Relaxed structures: InP/Zn0.625Cd0.375S0.0625Se0.9375 on InP(110)

Each layer is strained to the substrate's lattice, and an alloy is one quasirandom cell.

Bulk Zn0.625Cd0.375S0.0625Se0.9375, strained in its (110) plane (6 Cd, 1 S, 15 Se and 10 Zn atoms), relaxed in r2SCAN+rVV10:
32
Lattice="8.3226 0 0 0 11.77 0 0 0 8.1116" pbc="T T T"
Zn 0.043 0.121 1.003
Se 2.069 4.413 1.007
Zn 0.033 5.809 1.045
Zn 4.123 5.796 1.037
Se 6.256 10.549 1.011
Zn 4.127 0.065 1.059
Se 6.246 4.528 1.101
Se 2.071 10.409 1.128
Se 0 1.645 2.947
Se 4.161 1.654 2.942
Zn 2.075 2.998 3.013
Zn 6.246 3.006 3
Se 0.11 7.259 3.023
Se 4.04 7.258 3.021
Zn 2.064 8.763 2.989
Cd 6.242 8.757 2.977
Cd 4.116 0.051 5.026
Se 6.247 4.471 4.968
Zn 0.034 5.794 5.022
Zn 4.124 5.782 5.026
Se 2.065 10.185 4.968
Cd 0.056 0.114 5.098
Se 2.069 4.352 5.084
Se 6.264 10.328 5.078
Zn 2.023 2.938 7.144
Cd 6.305 2.92 7.123
Se -0.001 7.132 7.097
Se 4.162 7.128 7.096
S 0.137 1.523 7.218
Se 4.039 1.525 7.199
Cd 2.083 8.753 7.167
Cd 6.241 8.755 7.167

A superlattice of the two layers (12 Cd, 32 In, 32 P, 2 S, 30 Se and 20 Zn atoms), relaxed in r2SCAN:
128
Lattice="8.3226 0 0 0 11.77 0 0 0 32.8685" pbc="T T T"
P 2.068 4.335 1.001
In 0.024 0.014 1.125
P 6.249 4.405 1.122
In 4.139 5.779 1.143
P 2.079 10.312 1.066
P 6.256 10.35 1.068
In 0.018 5.801 1.168
In 4.152 11.751 1.168
In 2.083 2.968 3.143
P 0.008 7.395 3.145
P 4.16 7.39 3.121
In 6.247 8.872 3.137
P 0.005 1.501 3.178
P 4.162 1.5 3.195
In 6.244 2.962 3.192
In 2.083 8.87 3.157
In 0.003 0.009 5.245
P 2.086 4.449 5.22
In 0.003 5.919 5.234
In 4.166 5.925 5.222
P 6.244 10.308 5.243
In 4.166 0.014 5.261
P 6.245 4.449 5.257
P 2.086 10.314 5.254
P 0.005 1.494 7.316
P 4.166 1.497 7.327
In 2.085 2.969 7.3
In 6.247 2.968 7.327
P 0.005 7.375 7.326
P 4.165 7.375 7.32
In 2.085 8.844 7.332
In 6.247 8.843 7.322
In 0.006 0.025 9.401
In 4.164 0.023 9.405
P 2.085 4.43 9.388
P 6.247 4.434 9.406
In 0.006 5.901 9.406
In 4.164 5.901 9.403
P 2.085 10.319 9.407
P 6.247 10.323 9.393
P 0.005 1.488 11.487
P 4.164 1.49 11.485
In 2.084 2.964 11.47
In 6.246 2.961 11.48
P 0.003 7.366 11.49
P 4.165 7.366 11.489
In 2.084 8.838 11.478
In 6.246 8.838 11.459
P 2.084 4.445 13.548
P 6.245 10.311 13.534
In 0.003 0.016 13.573
In 4.165 0.016 13.566
P 6.245 4.434 13.56
In 0 5.916 13.595
In 4.168 5.917 13.596
P 2.083 10.311 13.558
In 2.083 2.881 15.544
In 6.242 2.874 15.563
In 2.082 8.782 15.583
In 6.244 8.786 15.559
P 0.008 1.436 15.681
P 4.155 1.434 15.671
P 0.001 7.335 15.713
P 4.164 7.335 15.717
Zn 0.024 0.09 17.589
Zn 4.136 0.083 17.572
Zn 0.023 5.918 17.571
Zn 4.137 5.924 17.581
Se 6.242 10.469 17.631
Se 2.081 4.492 17.67
Se 6.241 4.534 17.655
Se 2.079 10.378 17.736
Se 4.157 1.637 19.51
Se 8.319 1.629 19.543
Zn 2.072 2.987 19.63
Zn 6.241 2.998 19.579
Zn 2.064 8.731 19.609
Cd 6.238 8.708 19.622
Se 0.109 7.227 19.661
Se 4.037 7.234 19.675
Cd 4.116 0.046 21.607
Se 6.243 4.451 21.556
Se 2.065 10.18 21.566
Cd 0.053 0.103 21.697
Se 2.066 4.327 21.707
Zn 0.034 5.77 21.652
Zn 4.118 5.761 21.659
Se 6.261 10.322 21.686
Cd 6.291 2.905 23.716
Se 4.16 7.116 23.715
Se 8.319 7.118 23.713
S 0.123 1.508 23.821
Se 4.032 1.505 23.794
Zn 2.011 2.913 23.762
Cd 2.08 8.741 23.767
Cd 6.238 8.744 23.778
Zn 0.038 0.105 25.712
Se 2.069 4.389 25.735
Se 6.252 10.529 25.738
Zn 4.124 0.051 25.766
Se 6.242 4.5 25.818
Zn 0.03 5.78 25.76
Zn 4.123 5.774 25.759
Se 2.068 10.394 25.839
Se 4.154 1.628 27.66
Se 8.32 1.622 27.661
Zn 2.069 2.973 27.743
Zn 6.24 2.973 27.719
Se 0.106 7.243 27.73
Se 4.037 7.244 27.733
Zn 2.06 8.746 27.704
Cd 6.239 8.742 27.714
Cd 4.116 0.022 29.742
Se 6.245 4.444 29.679
Zn 4.118 5.747 29.712
Zn 0.034 5.76 29.709
Se 2.064 10.163 29.683
Cd 0.054 0.085 29.802
Se 2.065 4.324 29.811
Se 6.262 10.305 29.821
Se 4.164 7.149 31.743
Se 8.32 7.15 31.752
S 0.121 1.533 31.913
Se 4.044 1.55 31.897
Zn 2.005 2.989 31.949
Cd 6.304 2.997 31.913
Cd 2.082 8.79 31.934
Cd 6.242 8.79 31.968
